Relaxed structures: amorphous Ga14Te67Se19

A learned potential made each cell by melting and quenching, and DFT then relaxed it at 0 K.

A cell of the glass, with its volume free (14 Ga, 19 Se and 67 Te atoms), relaxed in r2SCAN+rVV10:
100
Lattice="14.9369 0 0 0 14.9369 0 0 0 14.9369" pbc="T T T"
Te 13.66 0.11 0.002
Te 7.529 10.456 0.075
Te 1.918 14.217 0.146
Te 8.25 2.421 0.165
Ga 0.437 5.799 0.155
Se 13.009 6.588 0.228
Ga 13.762 2.866 0.316
Te 4.6 13.377 0.424
Te 8.012 6.154 0.634
Ga 14.105 8.675 0.976
Se 0.874 3.719 1.19
Te 10.015 10.014 1.241
Se 4.824 2.18 1.41
Se 11.768 3.245 1.534
Se 1.351 7.696 1.484
Te 1.273 11.436 1.82
Te 7.587 14.497 1.756
Te 4.436 4.59 2.158
Ga 12.473 5.35 2.301
Te 4.045 11.649 2.56
Te 10.235 14.762 2.681
Se 12.967 9.76 2.758
Te 13.433 14.247 2.754
Te 7.121 7.61 2.865
Te 7.242 11.984 3.137
Se 10.716 6.719 3.28
Te 2.147 1.173 3.8
Se 8.448 3.797 3.847
Ga 6.489 5.258 3.761
Se 14.305 5.963 3.757
Te 14.308 1.608 3.921
Ga 12.761 7.804 4.172
Te 3.59 8.455 4.198
Te 0.284 11.4 4.565
Ga 10.036 5.254 5.109
Se 5.692 1.302 5.198
Te 2.207 13.133 5.546
Te 10.051 0.713 5.557
Ga 7.836 2.224 5.631
Te 10.855 12.53 5.636
Te 2.105 3.242 5.661
Se 5.418 5.381 5.949
Te 7.523 12.616 5.854
Te 1.462 8.549 5.989
Te 5.64 8.915 5.986
Te 11.831 3.616 6.143
Te 10.199 9.866 6.101
Ga 4.607 3.077 6.333
Te 13.939 5.443 6.622
Se 9.026 6.772 6.645
Te 12.579 8.541 6.645
Te 5.045 11.558 6.603
Te 14.037 14.706 6.747
Ga 7.353 5.347 7.456
Te 2.071 6.283 7.628
Se 8.034 3.078 7.868
Se 14.288 1.837 8.194
Te 2.07 12.338 8.291
Te 3.555 0.076 8.41
Te 10.913 12.855 8.452
Te 10.107 0.544 8.627
Te 14.008 12.715 8.706
Te 4.894 2.742 8.995
Ga 1.427 1.394 9.269
Te 14.077 5.202 9.478
Te 6.226 6.3 9.689
Te 11.453 4.34 9.786
Te 3.118 7.815 9.789
Te 10.214 7.902 9.798
Te 6.326 13.205 9.775
Te 0.921 9.427 9.918
Te 2.485 3.604 10.167
Te 7.073 9.203 10.527
Te 12.073 9.781 10.459
Te 8.405 11.773 11.129
Te 4.067 12.428 11.135
Te 7.757 0.779 11.236
Te 8.133 4.918 11.207
Te 0.763 14.68 11.366
Te 14.075 7.898 11.527
Te 12.98 0.685 11.906
Te 4.868 9.904 12.131
Se 12.001 13.109 12.132
Te 11.781 5.089 12.484
Te 9.394 7.179 12.457
Se 5.612 0.605 12.718
Te 14.142 3.383 12.693
Te 9.746 2.125 12.841
Se 1.389 6.441 12.933
Te 2.256 1.329 13.106
Se 4.844 4.448 13.086
Te 10.97 9.753 13.531
Te 1.981 10.687 13.703
Te 14.013 10.275 13.786
Te 8.07 12.89 13.791
Ga 5.785 2.567 14.125
Ga 2.45 8.18 14.277
Te 11.287 13.414 14.573
Se 4.777 8.095 14.722
Ga 5.49 5.824 14.88

A cell of the glass, with its volume free (14 Ga, 19 Se and 67 Te atoms), relaxed in r2SCAN+rVV10:
100
Lattice="15.1036 0 0 0 15.1036 0 0 0 15.1036" pbc="T T T"
Te 0.195 10.663 0.82
Te 9.622 13.802 0.772
Se 15.033 3.918 0.867
Te 4.297 8.643 1.132
Te 4.154 2.75 1.174
Se 8.039 6.835 1.151
Te 7.381 0.736 1.437
Ga 7.558 4.541 1.741
Te 0.036 8.21 2.146
Te 12.367 1.102 2.38
Te 4.831 12.909 2.435
Se 14.608 12.427 2.503
Se 5.465 4.279 2.845
Te 6.379 7.836 2.816
Te 7.845 10.579 2.989
Ga 2.465 8.541 3.078
Te 10.773 8.869 3.167
Te 0.83 3.514 3.276
Te 9.556 3.935 3.467
Se 3.021 14.368 3.479
Te 9.423 12.936 3.557
Te 14.736 1.044 3.691
Te 8.614 1.376 3.943
Ga 1.399 12.649 3.952
Te 13.721 5.363 4.136
Se 2.914 6.51 4.308
Te 5.365 11.028 4.452
Te 11.755 11.204 4.609
Te 11.187 6.86 4.9
Te 2.43 10.448 4.958
Te 7.295 4.627 5.446
Se 14.978 13.588 5.708
Te 12.291 3.188 5.797
Se 13.77 9.631 5.87
Te 1.687 2.388 6.333
Te 0.855 6.362 6.388
Ga 4.197 6.89 6.371
Te 6.264 8.493 6.372
Te 10.79 0.809 6.552
Se 4.868 4.561 6.712
Te 4.934 14.308 6.713
Ga 10.437 11.224 6.991
Se 8.394 12.437 6.996
Ga 14.367 11.68 7.082
Ga 0.96 0.062 7.321
Ga 14.404 2.883 7.398
Te 8.713 5.643 7.595
Te 6.507 1.161 7.786
Ga 12.651 8.622 7.854
Se 2.591 7.481 8.007
Se 10.33 9.118 8.005
Se 12.265 12.59 7.979
Se 12.257 6.258 8.093
Te 5.091 10.276 8.161
Te 2.864 13.818 8.529
Te 14.526 5.293 8.726
Se 14.427 0.97 8.874
Ga 5.741 4.677 8.979
Te 0.964 11.229 8.965
Te 7.465 11.205 9.112
Te 11.303 0.54 9.219
Se 7.984 3.855 9.261
Se 5.573 6.895 9.749
Te 8.086 15.022 9.741
Te 14.052 9.482 10.02
Te 4.136 2.85 10.163
Ga 12.443 11.581 10.195
Te 11.098 3.06 10.398
Te 2.083 4.624 10.795
Se 10.325 11.138 11.174
Te 9.599 7.594 11.316
Te 5.742 15.016 11.342
Ga 3.925 6.456 11.388
Te 2.672 8.748 11.433
Se 13.293 13.418 11.535
Te 7.169 8.726 11.937
Te 14.562 2.559 12.272
Te 4.831 11.125 12.256
Te 2.131 14.704 12.322
Te 5.716 2.8 12.53
Te 9.511 5.112 12.471
Ga 11.229 12.797 12.609
Te 0.029 6.043 12.932
Te 0.869 12.321 12.898
Te 9.583 14.845 12.859
Te 11.911 1.861 12.958
Te 6.781 13.16 13.156
Te 12.77 7.476 13.433
Te 5.169 5.575 13.566
Te 1.592 8.23 13.924
Te 7.672 10.21 14.349
Te 3.064 11.323 14.448
Ga 0.177 1.872 14.725
Te 11.253 5.602 14.674
Te 10.26 9.489 14.839
Te 8.183 2.833 14.919
Te 2.808 4.748 14.949
Te 2.327 0.396 14.954
Te 13.281 0.086 15.076
Te 11.707 11.887 15.1

A cell of the glass, with its volume free (14 Ga, 19 Se and 67 Te atoms), relaxed in r2SCAN+rVV10:
100
Lattice="14.956 0 0 0 14.956 0 0 0 14.956" pbc="T T T"
Ga 14.266 3.759 0.179
Te 10.003 8.99 0.25
Te 5.672 4.599 0.65
Te 7.905 6.999 0.584
Se 7.324 12.118 0.611
Te 11.234 13.046 1.066
Te 2.657 10.549 1.292
Te 2.52 13.322 1.291
Te 4.904 1.095 1.6
Te 11.1 0.832 1.732
Ga 13.75 1.332 1.933
Te 9.836 4.699 1.923
Te 7.574 2.959 1.968
Ga 8.999 12.155 2.325
Te 13.133 11.528 2.358
Se 13.902 3.64 2.532
Te 2.8 2.401 2.802
Te 0.146 9.172 2.991
Te 4.932 10.079 2.957
Te 2.127 6.729 3.068
Te 5.092 13.514 3.051
Te 4.395 4.727 3.297
Te 9.216 9.708 3.272
Se 0.058 14.879 3.417
Te 12.583 7.791 3.678
Se 8.637 13.831 4.083
Te 6.946 6.871 4.271
Te 9.514 5.678 4.526
Te 10.372 2.251 5.083
Te 3.565 8.885 5.116
Te 0.942 10.858 5.084
Te 11.301 14.547 5.126
Te 0.757 5.511 5.181
Te 3.419 14.099 5.152
Te 13.199 11.747 5.374
Te 13.897 0.838 5.635
Te 7.42 12.218 5.736
Te 6.459 2.282 5.795
Te 9.43 10.348 6.027
Te 12.41 8.519 6.301
Se 6.375 6.344 6.721
Te 4.75 4.318 6.852
Te 0.952 7.691 6.929
Te 5.368 0.049 6.97
Te 4.626 10.741 7.017
Te 2.37 2.181 7.307
Te 12.215 5.984 7.547
Te 0.462 14.319 7.549
Te 9.689 2.271 7.724
Te 9.485 6.215 7.943
Se 14.03 12.19 8.056
Te 0.719 4.111 8.424
Te 12.349 1.809 8.536
Se 10.395 13.144 8.49
Te 2.659 6.292 8.682
Te 1.51 10.45 8.874
Te 4.135 9.134 9.22
Se 11.732 9.624 9.443
Se 6.926 13.178 9.544
Se 8.049 9.943 9.558
Ga 3.245 1.339 9.707
Ga 9.69 8.168 9.71
Se 3.145 13.919 9.725
Se 5.5 2.162 9.971
Ga 10.007 11.341 9.964
Ga 11.439 14.696 9.972
Te 6.445 6.296 10.33
Te 8.325 4.359 10.681
Se 14.209 7.234 10.982
Ga 5.087 13.256 11.036
Se 9.585 0.989 11.08
Te 4.173 4.7 11.099
Te 1.76 2.673 11.434
Te 12.556 3.366 11.37
Te 0.464 10.17 11.425
Ga 8.162 14.047 11.378
Ga 12.183 8.401 11.518
Se 13.202 14.158 11.486
Te 2.962 7.161 11.896
Se 10.125 7.3 11.908
Te 6.779 9.513 12.212
Ga 5.625 1.723 12.328
Te 1.55 12.726 12.287
Te 4.059 11.265 12.432
Te 10.006 12.297 12.421
Ga 12.714 1.105 12.838
Se 6.298 14.417 12.924
Te 7.453 3.448 13.205
Ga 14.303 6.319 13.194
Te 3.278 1.637 13.524
Te 12.675 10.093 13.54
Te 12.186 4.804 13.801
Te 10.328 1.098 13.946
Ga 8.441 10.778 13.884
Se 1.108 4.998 14.137
Se 14.53 1.357 14.536
Te 3.543 7.049 14.62
Te 5.798 8.813 14.842
Te 0.254 12.323 14.799
Te 14.338 8.332 14.856

A cell of the glass, with its volume free (14 Ga, 19 Se and 67 Te atoms), relaxed in r2SCAN+rVV10:
100
Lattice="15.0858 0 0 0 15.0858 0 0 0 15.0858" pbc="T T T"
Ga 3.61 13.888 0.021
Te 4.739 5.548 0.368
Te 0.979 6.604 0.443
Te 6.103 12.994 0.78
Se 3.203 9.98 0.861
Te 8.876 0.386 0.999
Te 9.623 10.363 1.552
Te 6.22 9.1 1.716
Te 11.935 4.227 1.767
Te 12.404 10.594 1.823
Se 2.128 13.8 1.862
Ga 1.924 8.409 2.104
Se 10.708 1.702 2.173
Te 13.922 6.566 2.207
Te 6.607 1.197 2.367
Te 7.947 3.782 2.541
Ga 3.087 11.723 2.521
Te 5.642 5.229 3.018
Te 10.112 5.986 3.141
Se 0.12 9.62 3.229
Te 5.579 11.834 3.488
Te 14.214 1.164 3.603
Se 3.035 7.245 3.92
Te 7.453 7.975 4.041
Se 3.95 2.446 4.19
Te 9.33 10.041 4.344
Te 12.061 12.481 4.328
Se 1.664 11.002 4.4
Te 0.593 5.296 4.497
Te 4.178 15.016 4.703
Te 9.365 13.48 4.751
Te 13.55 3.414 4.998
Te 6.921 0.459 5.145
Se 12.601 8.236 5.257
Te 10.076 1.028 5.407
Se 10.226 4.989 5.458
Ga 2.857 9.067 5.458
Te 0.097 14.607 5.619
Te 5.238 10.082 5.989
Ga 14.572 7.163 6.178
Ga 4.431 3.472 6.342
Te 6.461 5.169 6.542
Te 12.904 10.912 6.511
Ga 11.4 6.722 6.727
Te 1.1 2.016 7.06
Te 2.229 4.699 7.173
Te 12.918 13.777 7.291
Te 1.108 8.769 7.355
Te 2.631 13.271 7.527
Se 13.445 5.584 7.729
Te 9.011 0.486 7.966
Se 5.029 1.751 7.979
Se 9.659 7.447 8.107
Te 4.694 6.664 8.153
Ga 2.897 0.706 8.486
Te 4.451 11.109 8.541
Te 10.174 11.61 8.6
Te 12.685 1.918 8.759
Te 9.942 2.793 9.219
Te 6.321 8.766 9.172
Ga 10.671 9.15 9.427
Se 13.104 9.115 9.483
Te 0.948 12.092 9.558
Te 14.275 14.289 9.665
Ga 13.398 6.804 9.852
Te 7.869 12.102 10.016
Te 7.531 4.582 10.113
Ga 5.655 2.736 10.174
Te 2.344 8.083 10.382
Se 0.574 3.764 10.453
Se 2.525 0.41 10.896
Se 6.698 0.71 10.927
Ga 13.266 3.2 10.928
Te 11.62 5.32 11.041
Se 4.117 4.077 11.396
Te 0.479 6.217 11.439
Te 9.67 8.54 11.799
Te 13.936 11.234 11.765
Te 4.745 12.244 11.838
Ga 2.331 2.647 11.935
Ga 4.75 14.975 11.941
Te 6.406 8.138 11.967
Te 10.679 14.836 12.27
Te 8.655 12.895 12.588
Te 3.67 8.358 12.775
Se 13.194 1.911 12.934
Te 7.449 4.102 12.927
Te 10.58 10.703 13.326
Te 9.923 3.077 13.439
Te 14.847 9.104 13.371
Te 2.492 12.247 13.381
Te 14.497 13.318 13.537
Te 11.399 5.339 14.099
Te 6.415 10.77 14.147
Se 4.549 0.783 14.151
Te 1.771 2.218 14.438
Te 14.456 3.616 14.369
Te 11.895 13.667 14.48
Te 12.442 8.703 14.707
Te 7.006 7.014 14.929

A cell of the glass, with its volume free (14 Ga, 19 Se and 67 Te atoms), relaxed in r2SCAN+rVV10:
100
Lattice="15.099 0 0 0 15.099 0 0 0 15.099" pbc="T T T"
Ga 12.814 12.438 0.216
Te 14.762 6.023 0.326
Te 7.998 12.033 0.44
Te 3.153 2.478 0.638
Te 11.204 4.603 0.916
Te 7.745 6.704 0.868
Ga 8.567 14.789 0.859
Te 13.349 8.91 1.277
Se 14.128 14.112 1.367
Te 1.709 11.263 1.633
Ga 12.245 0.571 1.741
Se 11.838 10.927 1.748
Te 9.172 3.128 2.035
Te 10.249 7.212 2.087
Se 10.475 14.14 2.1
Te 6.409 0.088 2.366
Te 1.177 5.791 2.748
Te 6.153 7.528 2.964
Te 0.362 9.293 3.036
Te 7.57 11.082 3.042
Te 2.011 3.129 3.23
Te 2.504 14.633 3.457
Te 6.368 2.99 3.734
Se 12.74 1.748 3.78
Te 13.577 5.332 4.075
Ga 10.541 2.767 4.183
Te 3.964 12.509 4.333
Te 8.049 13.632 4.283
Ga 9.557 6.394 4.552
Te 6.998 5.617 4.877
Te 0.31 14.751 5.248
Te 3.414 8.93 5.287
Se 11.152 4.809 5.442
Te 4.237 2.701 5.53
Se 9.388 1.134 5.572
Te 3.45 6.106 5.636
Ga 11.719 0.472 5.749
Te 12.328 13.035 5.68
Te 14.945 6.862 6.003
Te 6.58 9.171 6.047
Te 5.821 13.62 6.165
Te 9.44 8.428 6.341
Te 9.805 12.211 6.55
Te 12.896 8.507 6.83
Te 0.567 11.142 7.031
Ga 1.395 13.61 7.357
Ga 14.926 1.411 7.457
Te 12.504 2.19 7.514
Se 1.464 3.144 7.614
Te 7.765 3.778 7.647
Te 5.695 2.011 7.914
Te 2.178 8.883 7.917
Se 3.572 14.318 7.912
Te 6.226 10.949 8.157
Te 3.689 6.13 8.415
Te 9.102 14.226 8.371
Te 15.021 4.867 8.721
Te 9.611 6.651 8.718
Te 6.757 6.201 8.898
Se 0.082 14.691 9.052
Te 12.774 7.821 9.587
Ga 15.075 11.23 9.612
Te 12.811 12.603 9.686
Te 9.101 2.193 10.067
Te 6.659 9.003 10.157
Te 10.772 10.682 10.274
Ga 3.325 13.863 10.302
Te 0.179 8.765 10.434
Te 9.024 12.738 10.761
Se 5.597 13.274 10.845
Se 1.994 11.819 10.903
Se 2.509 0.856 11.126
Te 11.629 1.342 11.091
Te 4.231 8.036 11.197
Te 0.041 3.722 11.296
Te 9.288 4.935 11.462
Te 5.81 2.823 11.716
Te 12.101 4.365 11.907
Te 2.425 4.747 12.284
Ga 13.177 13.141 12.256
Se 14.345 0.069 12.363
Te 5.117 11.528 12.642
Te 12.454 7.165 12.805
Te 9.69 7.465 12.936
Te 4.15 0.98 13.041
Ga 1.459 11.89 13.337
Ga 10.827 0.662 13.49
Te 5.871 7.81 13.527
Se 14.171 11.31 13.507
Te 1.501 6.993 13.654
Se 11.197 13.288 13.65
Se 8.457 0.676 13.813
Te 6.762 3.506 14.201
Se 2.279 13.86 14.442
Ga 0.205 15.083 14.544
Se 2.499 10.082 14.593
Te 4.806 5.477 14.65
Se 12.227 2.064 14.959
Te 0.494 2.511 14.966
Te 5.405 12.888 15.005

A cell of the glass, with its volume free (14 Ga, 19 Se and 67 Te atoms), relaxed in r2SCAN+rVV10:
100
Lattice="15.078 0 0 0 15.078 0 0 0 15.078" pbc="T T T"
Te 4.116 8.264 0.399
Te 13.006 11.396 0.434
Ga 3.335 0.542 0.496
Te 3.626 3.201 0.465
Te 8.946 12.805 0.566
Ga 14.836 15 0.746
Se 8.922 0.41 0.797
Te 9.147 9.393 0.825
Ga 11.276 0.731 1.389
Te 7.527 3.768 1.525
Te 1.596 8.577 1.502
Te 0.221 12.526 1.462
Ga 13.907 3.304 1.829
Te 5.132 10.468 1.916
Te 11.302 3.262 1.99
Se 2.942 14.205 2.39
Se 0.14 1.477 2.491
Te 11.585 10.804 2.743
Te 7.3 9.132 2.903
Te 12.816 8.263 2.968
Se 6.003 1.345 3.053
Te 1.966 5.216 3.072
Se 11.832 14.377 3.218
Ga 8.157 0.436 3.266
Te 14.329 5.32 3.447
Te 10.351 6.843 3.434
Te 8.54 12.987 3.756
Te 7.713 5.043 3.95
Te 5.233 6.32 4.144
Ga 4.652 14.75 4.058
Te 2.142 8.129 4.178
Te 5.93 12.434 4.481
Te 2.627 2.857 4.644
Te 2.44 11.073 4.573
Se 9.366 1.962 4.78
Ga 11.575 0.893 4.971
Te 15.041 14.389 5.283
Se 13.183 2.56 5.529
Te 11.186 5.234 5.588
Te 15.06 11.675 5.726
Ga 4.306 4.41 5.816
Te 9.904 9.498 5.885
Se 3.624 0.397 6.111
Te 12.647 8.918 6.122
Te 10.37 12.104 6.659
Se 6.341 3.404 6.751
Te 6.37 7.757 6.754
Ga 9.129 1.209 7.158
Te 3.971 11.156 7.18
Se 11.29 15.036 7.279
Ga 5.507 1.165 7.416
Se 7.356 14.727 7.392
Te 3.751 8.309 7.465
Ga 13.291 1.468 7.65
Se 0.229 0.174 7.661
Te 9.48 5.939 7.682
Te 14.66 7.094 7.724
Se 3.346 5.304 7.883
Ga 5.159 4.02 8.826
Te 6.461 11.517 8.808
Te 9.563 3.188 8.954
Te 12.65 9.273 8.962
Te 11.546 11.852 9.179
Te 7.216 8.92 9.285
Se 4.633 1.813 9.613
Se 13.289 2.9 9.564
Te 0.07 12.251 9.651
Te 11.871 6.337 9.895
Te 0.885 6.672 10.144
Te 2.316 13.792 10.108
Te 6.753 5.196 10.608
Te 2.17 9.205 10.921
Te 7.397 1.501 11.035
Te 10.245 1.167 11.12
Te 5.132 7.418 11.053
Te 14.593 1.416 11.183
Te 8.85 11.263 11.442
Te 3.941 11.909 11.393
Te 1.645 3.542 11.545
Te 9.738 7.214 11.543
Te 13.775 7.162 11.96
Te 14.038 11.893 12.095
Te 6.121 14.331 12.063
Se 10.999 3.096 12.705
Te 3.328 5.756 12.776
Te 6.622 10.836 13.057
Te 10.199 13.041 13.111
Te 5.35 3.91 13.189
Te 0.766 9.915 13.184
Ga 13.134 2.214 13.313
Te 11.379 8.128 13.575
Te 7.369 8.282 13.907
Se 1.397 0.357 14.012
Ga 1.483 2.799 14.02
Te 2.989 12.088 14.015
Te 8.557 5.258 14.541
Se 12.722 0.123 14.571
Se 14.445 3.886 14.563
Te 5.214 13.987 14.731
Te 11.335 5.524 15.018
